Relaxed structures: amorphous In18Te82

A learned potential made each cell by melting and quenching, and DFT then relaxed it at 0 K.

A cell of the glass, with its volume free (In18Te82), relaxed in r2SCAN+rVV10:
100
Lattice="15.336 0 0 0 15.336 0 0 0 15.336" pbc="T T T"
Te 12.821 3.219 0.142
Te 6.475 2.949 0.225
Te 9.983 10.646 0.42
Te 3.963 14.807 0.517
Te 9.914 15.253 0.507
Te 1.824 2.415 0.811
In 11.11 6.809 0.987
Te 0.638 11.229 1.027
Te 0.237 4.704 1.202
Te 4.423 5.293 1.166
In 1.496 13.825 1.596
Te 9.289 4.475 1.722
Te 7.176 12.491 1.674
Te 2.147 6.719 2.109
Te 6.11 14.991 2.354
Te 11.413 2.75 2.579
Te 9.353 8.256 2.725
Te 11.742 12.396 2.773
Te 13.446 0.333 2.872
Te 12.942 5.914 3.249
Te 4.476 9.177 3.277
Te 14.051 8.46 3.426
In 11.513 9.767 3.741
Te 4.013 12.024 3.825
Te 0.911 0.181 3.872
Te 6.19 3.523 4.132
Te 7.876 11.554 4.221
Te 8.655 0.567 4.411
Te 8.495 5.191 4.673
Te 14.75 11.788 4.713
In 10.038 13.462 4.733
Te 4.332 5.296 5.115
Te 3.538 14.856 5.108
Te 6.104 8.295 5.325
Te 11.241 6.416 5.55
Te 12.498 0.357 5.56
Te 2.462 3.295 5.557
In 2.037 11.411 5.696
Te 14.174 2.921 5.921
Te 1.977 8.576 5.888
In 14.87 14.212 6.342
Te 11.085 9.782 6.583
Te 6.091 12.546 6.556
In 7.105 15.316 6.636
Te 0.741 4.92 6.993
In 13.819 10.431 7.031
In 12.168 4.411 7.322
Te 7.788 4.582 7.413
Te 10.393 12.447 7.36
Te 2.307 13.678 7.471
In 4.354 8.368 7.561
Te 4.967 1.399 7.814
Te 0.196 8.501 8.037
Te 10.109 2.689 8.142
Te 14.675 1.852 8.707
Te 9.525 6.415 8.711
Te 13.566 12.805 8.658
Te 3.916 5.851 8.811
Te 12.134 0.732 8.935
Te 7.79 8.598 8.893
Te 8.771 14.761 8.895
Te 6.964 12.556 9.221
Te 4.303 10.566 9.29
Te 13.599 5.338 9.559
Te 6.832 2.047 9.817
Te 12.38 7.817 9.883
Te 0.658 12.78 10.025
Te 2.513 2.377 10.884
Te 2.364 6.857 10.898
Te 11.757 11.021 11.128
Te 5.534 3.897 11.443
Te 6.932 7.646 11.394
Te 0.019 1.127 11.542
In 4.319 8.86 11.502
Te 0.253 10.249 11.653
Te 4.739 13.609 11.74
Te 9.392 12.266 11.89
Te 12.58 14.831 12.036
Te 9.374 2.314 12.208
In 11.191 8.629 12.558
Te 14.473 3.519 12.729
Te 2.369 14.161 13.045
Te 4.915 1.963 13.403
In 1.928 3.453 13.477
Te 11.079 5.903 13.484
Te 14.96 7.914 13.515
Te 8.418 9.529 13.512
Te 3.635 5.756 13.729
In 1.631 11.525 13.746
Te 6.744 13.508 13.683
In 11.451 1.345 13.889
Te 8.479 4.837 13.894
In 7.81 0.79 14.015
Te 4.023 9.929 14.139
Te 13.622 13.121 14.108
In 10.691 13 14.324
Te 7.284 7.321 14.939
In 2.071 7.971 14.854
Te 12.584 9.265 15.087
Te 14.968 0.045 15.307

A cell of the glass, with its volume free (In18Te82), relaxed in r2SCAN+rVV10:
100
Lattice="15.3354 0 0 0 15.3354 0 0 0 15.3354" pbc="T T T"
In 8.336 3.538 0.124
Te 14.297 12.018 0.277
In 10.526 7.836 0.611
Te 5.004 10.256 0.607
Te 10.816 4.948 0.68
Te 11.023 11.809 0.712
Te 5.819 4.716 0.947
Te 8.236 11.324 0.961
Te 1.046 14.345 1.115
Te 1.415 3.984 1.601
Te 6.335 14.868 1.715
Te 4.802 8.059 2.353
Te 8.133 1.642 2.47
Te 1.854 10.14 2.485
Te 4.19 12.194 2.466
Te 2.441 0.968 2.661
Te 13.749 6.295 2.662
Te 7.258 6.778 2.728
Te 5.415 3.003 3.201
Te 11.643 15.136 3.207
Te 14.47 0.416 3.295
Te 9.796 4.415 3.325
Te 10.981 8.839 3.334
Te 11.582 12.343 3.376
Te 14.577 3.731 3.451
Te 3.187 4.957 3.497
Te 14.789 8.689 3.655
Te 0.364 11.826 4.152
Te 8.375 8.994 4.338
Te 3.772 14.743 4.584
In 11.55 6.307 4.83
Te 4.942 10.246 4.856
Te 12.192 3.243 5.699
Te 5.97 3.981 5.945
Te 8.378 0.179 5.994
Te 8.548 3.113 5.96
Te 8.834 12.299 5.989
Te 14.635 14.922 5.966
Te 2.541 7.323 6.055
In 11.397 0.326 6.22
In 1.99 0.371 6.548
Te 9.087 6.882 6.643
Te 5.169 8.012 6.715
In 1.542 11.426 6.662
Te 2.541 3.23 6.773
Te 12.47 9.957 6.857
Te 13.272 7.162 7.016
Te 4.334 12.129 7
Te 11.281 12.784 7.149
Te 0.432 5.085 7.202
Te 13.667 3.392 8.103
In 10.112 9.158 8.096
Te 1.446 8.977 8.177
Te 7.821 10.798 8.223
Te 15.04 12.774 8.334
Te 9.821 4.849 8.675
Te 8.405 0.814 8.897
Te 5.663 5.393 8.872
In 4.145 9.927 8.964
Te 2.91 14.894 9.036
Te 11.249 0.718 9.168
In 3.059 2.289 9.398
In 12.31 5.954 9.662
Te 5.706 2.833 10.345
In 7.987 6.281 10.306
Te 14.295 1.041 10.422
Te 0.645 11.099 10.4
Te 7.113 13.61 10.43
Te 6.401 9.063 10.605
Te 10.531 8.188 10.716
Te 14.734 7.107 10.861
Te 3.279 11.673 11.186
Te 1.662 3.907 11.254
Te 12.592 11.823 11.319
Te 9.282 2.039 11.578
Te 5.312 15.307 11.835
In 12.981 9.04 11.968
Te 9.671 14.231 12.125
Te 0.641 14.737 12.136
Te 6.321 11.364 12.217
Te 11.719 4.755 12.372
In 12.722 2.117 12.527
In 4.222 3.935 12.583
Te 10.152 11.508 12.635
Te 7.996 5.877 13.115
Te 1.978 8.82 13.075
In 1.269 1.945 13.348
In 13.726 13.533 13.39
Te 7.431 1.587 13.625
In 14.29 5.854 13.561
Te 5.3 6.385 13.56
Te 11.665 15.318 14.11
Te 2.73 13.399 14.32
Te 3.825 1.846 14.421
Te 14.42 3.022 14.721
Te 13.084 8.335 14.706
Te 8.291 8.967 14.66
Te 1.547 6.615 14.751
Te 7.727 13.997 14.804
In 1.467 10.9 14.882

A cell of the glass, with its volume free (In18Te82), relaxed in r2SCAN+rVV10:
100
Lattice="15.404 0 0 0 15.404 0 0 0 15.404" pbc="T T T"
Te 1.415 2.824 0.038
Te 1.803 10.141 0.071
In 3.808 12.118 0.477
Te 14.468 13.719 0.453
In 10.584 3.548 0.611
Te 4.174 3.444 0.658
Te 7.655 3.996 0.728
In 6.97 8.06 0.758
In 14.673 10.964 1.158
In 8.692 14.751 1.269
Te 4.823 0.71 1.418
Te 1.627 14.478 1.451
Te 4.413 7.315 1.577
Te 9.568 7.81 1.77
Te 0.671 6.925 1.946
Te 13.287 6.884 2.244
Te 11.25 11.575 2.157
Te 7.68 12.237 2.334
Te 5.104 13.12 2.82
Te 7.553 1.438 2.917
Te 11.383 4.002 3.239
Te 13.603 15.02 3.398
Te 3.73 3.612 3.508
Te 11.009 14.02 3.466
Te 14.482 10.992 4.007
Te 0.01 3.071 4.126
In 5.304 7.272 4.176
Te 1.81 13.918 4.167
Te 10.047 1.797 4.326
In 1.528 5.54 4.251
In 9.047 8.341 4.385
Te 6.519 4.78 4.743
In 13.486 8.39 4.65
Te 1.527 9.386 4.788
Te 6.649 9.551 5.141
In 1.637 1.076 5.372
Te 12.922 0.581 6
Te 8.83 5.948 6.003
Te 3.151 7.168 5.97
Te 13.62 3.859 6.146
Te 11.119 8.985 6.195
Te 14.762 6.476 6.395
Te 8.476 13.051 6.363
Te 4.105 1.715 6.706
Te 5.07 14.443 6.758
Te 8.2 2.385 7.137
In 10.86 11.658 7.131
Te 15.316 0.355 7.611
Te 4.798 4.964 7.628
Te 1.4 9.882 7.62
Te 1.162 12.922 7.62
Te 7.525 7.956 7.704
Te 13.472 12.528 7.744
In 8.792 15.289 8.231
Te 10.784 4.077 8.326
Te 14.125 9.886 8.297
Te 3.638 13.363 8.836
Te 1.152 3.513 8.914
In 7.626 12.066 8.954
Te 12.356 1.864 9.097
Te 5.704 10.089 9.086
Te 2.648 1.186 9.315
Te 6.578 3.405 9.254
Te 11.146 14.581 9.618
Te 3.015 5.323 9.806
Te 12.508 5.652 9.894
Te 10.22 11.675 9.982
Te 8.348 6.628 10.202
Te 6.796 14.549 10.242
Te 10.601 8.14 11.007
Te 2.066 9.345 11.012
In 6.89 8.94 11.396
Te 15.198 7.852 11.538
Te 9.009 2.51 11.596
Te 15.071 13.38 11.586
Te 0.912 0.468 11.751
In 11.286 4.314 12.042
Te 13.046 2.041 12.099
In 10.706 0.222 12.494
Te 13.602 10.094 12.493
Te 8.343 13.786 12.484
Te 4.761 3.137 12.844
Te 9.116 9.646 12.901
In 1.325 11.408 12.885
Te 1.481 4.306 13.111
Te 3.801 12.995 13.064
Te 4.932 5.941 13.164
Te 4.761 9.294 13.221
Te 12.303 12.976 13.418
In 7.3 2.367 13.822
Te 2.673 0.087 13.851
Te 14.348 5.375 13.866
Te 7.615 6.093 14.021
Te 11.044 5.788 14.385
Te 6.619 15.079 14.546
Te 13.735 2.831 14.879
Te 6.461 10.646 15.042
Te 13.239 8.998 15.095
Te 10.168 12.157 15.06
Te 10.816 0.77 15.389

A cell of the glass, with its volume free (In18Te82), relaxed in r2SCAN+rVV10:
100
Lattice="15.3461 0 0 0 15.3461 0 0 0 15.3461" pbc="T T T"
In 10.223 5.797 0.119
Te 4.342 12.622 0.077
Te 9.22 3.078 0.345
Te 7.628 14.949 0.559
Te 1.045 15.254 0.568
Te 4.85 1.781 0.661
Te 1.662 4.918 0.957
Te 12.761 10.987 1.124
Te 6.228 5.947 1.221
In 10.181 11.925 1.319
Te 13.043 2.419 1.732
In 0.574 2.432 1.783
Te 6.189 10.481 1.89
In 4.203 4.227 2.116
Te 1.746 10.695 2.258
Te 10.421 7.489 2.415
Te 14.916 8.506 2.537
Te 12.966 6.252 2.662
Te 12.956 15.132 2.743
Te 8.028 3.698 2.835
Te 0.012 12.892 2.758
In 6.887 13.069 2.844
Te 9.639 1.363 3.327
In 1.206 6.388 3.432
Te 3.153 14.715 3.445
Te 7.396 8.726 3.739
Te 3.731 7.593 3.858
Te 9.493 12.838 3.943
Te 1.557 1.948 4.38
Te 13.293 11.802 4.35
Te 5.657 14.951 4.523
Te 4.162 3.471 4.817
In 2.518 10.016 4.923
Te 0.069 4.381 5.135
Te 12.36 4.696 5.091
In 9.152 10.322 5.215
Te 13.575 0.877 5.334
Te 11.69 9.001 5.332
Te 10.054 6.734 5.473
Te 6.644 4.768 5.711
Te 1.464 13.695 5.652
Te 9.052 0.897 5.959
Te 0.25 9.017 6.228
Te 4.582 11.356 6.23
In 4.911 6.847 6.359
Te 11.851 14.622 6.709
Te 13.942 12.537 6.994
Te 9.888 3.417 7.109
Te 2.493 5.848 7.548
Te 6.196 2.129 7.734
Te 13.428 5.829 7.722
Te 5.54 9.249 7.786
Te 3.069 14.372 7.783
Te 8.334 10.162 7.901
Te 2.566 1.731 8.284
Te 15.147 2.066 8.25
Te 10.728 6.269 8.351
Te 1.809 8.521 8.441
Te 11.598 1.966 8.835
Te 10.854 11.556 9.105
Te 6.309 14.981 9.082
Te 6.998 6.468 9.577
Te 1.223 11.521 9.699
Te 14.023 15.196 9.672
In 5.682 3.979 9.776
Te 12.658 9.326 9.839
Te 3.063 5.013 10.228
Te 14.471 6.798 10.334
Te 5.372 12.192 10.721
Te 10.598 3.657 10.93
Te 8.006 0.29 11.184
Te 7.324 10.223 11.199
In 14.241 11.206 11.296
Te 3.235 10.342 11.436
Te 9.5 11.917 11.539
Te 10.415 8.044 11.702
In 12.275 5.888 11.751
Te 12.467 13.339 11.783
Te 2.865 14.879 11.858
In 0.13 0.317 11.96
Te 6.241 2.305 12.084
In 5.995 6.807 12.192
Te 11.066 1.71 12.891
Te 0.602 2.945 12.927
Te 8.72 6.093 13.084
Te 4.22 4.86 13.153
Te 1.126 8.545 13.313
In 2.513 12.444 13.308
Te 5.376 9.212 13.569
Te 6.271 13.715 13.674
Te 0.049 11.152 13.999
Te 14.117 14.25 14.014
In 2.779 1.287 14.141
In 13.353 2.742 14.211
Te 11.543 9.313 14.422
Te 12.954 5.568 14.462
In 6.517 3.782 14.654
Te 3.201 8.182 15.078
Te 10.183 14.284 15.104
Te 8.844 9.873 15.305

A cell of the glass, with its volume free (In18Te82), relaxed in r2SCAN+rVV10:
100
Lattice="15.3306 0 0 0 15.3306 0 0 0 15.3306" pbc="T T T"
Te 10.967 9.711 0.034
Te 1.243 6.446 0.067
Te 13.668 10.661 0.414
Te 1.543 9.174 0.628
In 8.676 4.947 0.735
Te 5.904 5.538 0.688
In 6.271 10.496 0.816
Te 9.433 2.262 0.943
Te 12.486 14.812 1.144
Te 12.881 5.773 1.335
Te 1.404 12.392 1.354
Te 4.011 13.867 1.434
Te 6.346 0.481 1.641
Te 4.115 8.702 1.699
In 4.057 3.885 2.205
Te 9.951 6.537 2.623
Te 10.568 13.349 2.552
In 13.251 1.246 3.248
Te 7.121 11.828 3.168
Te 0.859 1.14 3.323
Te 2.326 5.608 3.534
Te 7.536 7.911 3.506
Te 3.655 11.012 3.527
In 8.514 15.129 3.541
Te 5.339 1.967 3.749
Te 9.847 2.307 3.755
Te 13.121 3.802 4.338
In 0.594 3.717 4.63
Te 12.543 8.565 4.616
Te 14.706 12.402 4.649
Te 3.859 13.823 4.7
Te 1.316 10.154 4.839
Te 7.636 5.485 4.957
Te 12.324 14.602 5.11
Te 9.239 9.857 5.353
In 1.172 14.578 5.414
Te 14.88 7.417 5.514
Te 4.878 8.532 5.471
In 6.417 10.963 5.977
Te 7.756 14.248 6.112
In 13.064 10.748 6.357
Te 3.625 2.09 6.637
Te 10.151 7.694 6.885
Te 3.769 12.081 6.944
Te 5.942 6.503 7.002
In 6.235 1.013 7.103
Te 10.143 2.163 7.103
Te 10.605 11.957 7.062
Te 13.317 0.937 7.164
Te 7.683 3.467 7.411
Te 0.308 3.956 7.494
Te 11.636 4.519 7.461
Te 1.807 15.292 8.065
Te 14.263 6.889 8.155
Te 2.376 5.503 8.523
Te 8.118 7.691 8.801
Te 13.765 9.665 8.855
Te 6.772 10.78 8.909
Te 4.064 3.36 9.139
Te 0.223 13.132 9.088
Te 12.985 14.456 9.234
Te 4.997 12.971 9.285
In 10.971 11.055 9.761
Te 6.165 0.503 9.88
Te 1.885 9.492 9.947
Te 10.855 5.061 10.051
Te 4.499 8.823 10.501
Te 7.571 2.862 10.71
Te 8.965 13.107 10.685
Te 10.344 0.204 10.758
Te 15.069 4.509 11.036
Te 12.588 3.077 11.13
Te 10.037 8.699 11.053
Te 1.489 2.347 11.495
Te 5.614 5.096 11.542
Te 12.636 12.19 11.869
In 0.811 13.682 11.91
Te 3.279 15.105 12.017
Te 13.523 7.612 12.156
Te 14.475 0.905 12.406
Te 7.703 9.998 12.411
Te 1.56 10.844 12.399
Te 1.269 6.915 12.656
Te 4.147 7.301 12.907
In 14.201 10.164 13.07
In 10.037 11.812 13.267
Te 11.518 0.101 13.375
Te 7.605 1.847 13.358
Te 9.868 5.308 13.463
Te 6.433 13.975 13.478
Te 5.184 11.443 13.678
In 5.488 3.615 13.943
In 11.434 2.937 14.124
In 11.887 7.145 14.42
In 2.777 0.108 14.773
Te 7.992 8.576 14.802
Te 0.203 14.164 14.85
Te 2.938 2.932 15.048
Te 8.563 13.382 15.152
Te 13.899 3.595 15.29

A cell of the glass, with its volume free (In18Te82), relaxed in r2SCAN+rVV10:
100
Lattice="15.4098 0 0 0 15.4098 0 0 0 15.4098" pbc="T T T"
Te 2.209 1.356 0.025
Te 9.336 7.389 0.034
In 6.086 2.548 0.12
Te 4.247 4.68 0.647
Te 8.784 3.057 0.788
Te 14.901 8.191 0.882
In 8.064 12.44 1.092
Te 14.134 14.117 1.06
In 13.128 4.676 1.437
Te 5.852 6.866 1.639
Te 5.233 0.384 1.651
Te 0.522 5.298 1.82
Te 10.303 10.68 1.805
Te 5.681 11.343 2.209
Te 12.306 7.4 2.302
Te 9.009 14.82 2.536
Te 1.15 9.118 2.841
Te 2.08 14.313 2.955
Te 12.346 2.592 3.064
Te 1.083 2.857 3.209
In 3.763 3.797 3.324
Te 7.882 4.568 3.257
In 10.92 12.917 3.424
Te 7.756 8.886 3.505
Te 14.941 11.482 3.647
Te 5.773 1.954 3.984
Te 9.556 6.716 3.951
Te 13.346 14.067 4.007
In 0.869 6.613 4.537
Te 6.389 12.502 4.648
Te 3.793 6.298 4.71
Te 13.265 6.91 4.877
In 4.038 14.053 4.937
Te 0.768 0.083 5.097
In 13.059 3.941 5.362
Te 8.132 14.979 5.381
Te 11.475 9.646 5.672
Te 9.479 1.983 5.981
Te 0.49 3.872 6.023
Te 6.489 8.229 6.033
In 14.233 10.352 6.104
Te 10.067 12.08 6.058
Te 2.93 11.778 6.376
Te 7.292 3.577 6.564
Te 13.223 0.663 6.806
Te 4.15 0.765 6.896
Te 0.355 8.18 7.097
Te 3.775 5.054 7.312
In 1.045 13.685 7.312
In 11.993 13.629 7.506
Te 11.314 4.181 7.552
Te 7.389 10.127 7.902
In 5.255 11.993 8.021
Te 10.348 8.072 8.17
Te 14.313 12.148 8.321
Te 6.394 14.592 8.325
Te 12.833 6.32 8.567
Te 5.129 7.139 8.626
Te 2.24 9.539 8.739
Te 2.031 0.474 8.805
Te 15.154 4.488 8.912
Te 12.862 1.578 9.443
Te 7.977 3.049 9.373
Te 11.333 10.329 9.722
Te 10.397 14.62 9.706
Te 8.288 12.796 9.803
Te 3.873 3.698 10.131
In 6.485 5.254 10.281
In 1.81 5.572 10.546
Te 9.13 6.919 10.592
Te 13.771 9.054 10.574
Te 4.532 10.997 10.599
Te 2.178 12.403 10.833
Te 14.721 0.122 10.904
Te 1.547 8.285 11.121
Te 12.34 12.86 11.34
Te 3.361 14.838 11.432
Te 9.871 2.961 11.829
Te 8.682 9.431 11.845
Te 15.219 2.863 12.184
Te 12.998 6.992 12.668
Te 14.419 11.197 12.668
Te 5.76 1.609 12.909
Te 3.049 2.55 12.918
Te 6.443 5.447 13.104
Te 1.087 5.218 13.278
In 10.973 8.722 13.565
Te 9.188 1.076 13.727
Te 8.103 12.555 13.716
In 7.073 8.127 13.809
In 10.854 13.046 13.777
Te 0.155 13.656 13.948
In 9.265 4.905 13.97
Te 12.24 4.517 14.207
Te 4.316 14.061 14.166
Te 14.934 1.842 14.771
Te 12.279 10.873 15.021
Te 2.357 12.301 15.002
Te 11.785 15.345 15.098
Te 4.872 8.896 15.324
